Relaxed point defects in Pa2CuAu3 (Fmmm)

Each is one defect in a periodic cell, named by the atoms that it adds and removes. Nearby atoms may have rearranged, and its site needn't be the most stable one. Unless it was free, the lattice is the bulk crystal's, which may come from another functional.

One Cu vacancy (Au24Cu7Pa16), relaxed in r2SCAN:
47
Lattice="0 -9.4093 0 0 4.7047 8.1611 -12.5367 0 0" pbc="T T T"
Pa -7.845 -4.705 0.015
Pa -4.691 -4.705 0.015
Pa -7.828 0 0
Pa -4.709 0 0
Au -9.418 -7.138 1.401
Au -3.119 -7.138 1.401
Au -6.268 -6.979 1.401
Au 0 -6.981 1.397
Au -6.268 -2.431 1.401
Au 0 -2.428 1.397
Au -9.418 -2.271 1.401
Au -3.119 -2.271 1.401
Cu -6.268 -4.705 2.727
Cu 0 -4.705 2.727
Cu -9.41 0 2.731
Cu -3.126 0 2.731
Au -9.45 -4.705 2.801
Au -3.086 -4.705 2.801
Au -6.268 0 2.802
Au 0 0 2.85
Pa -7.837 -7.041 4.074
Pa -4.7 -7.041 4.074
Pa -7.837 -2.368 4.074
Pa -4.7 -2.368 4.074
Pa -10.979 -2.328 4.091
Pa -1.557 -2.328 4.091
Pa -10.979 2.328 4.091
Pa -1.557 2.328 4.091
Cu -9.432 -4.705 5.436
Au -6.268 -4.705 5.364
Cu -3.105 -4.705 5.436
Au 0 -4.705 5.366
Au -9.329 0 5.362
Cu -6.268 0 5.435
Au -3.208 0 5.362
Au 0 -2.223 6.733
Au 0 2.223 6.733
Au -9.408 -2.429 6.759
Au -3.129 -2.429 6.759
Au -6.268 -2.271 6.76
Au -6.268 2.271 6.76
Au -9.408 2.429 6.759
Au -3.129 2.429 6.759
Pa -10.971 0 8.142
Pa -1.565 0 8.142
Pa -10.982 -4.705 8.159
Pa -1.555 -4.705 8.159
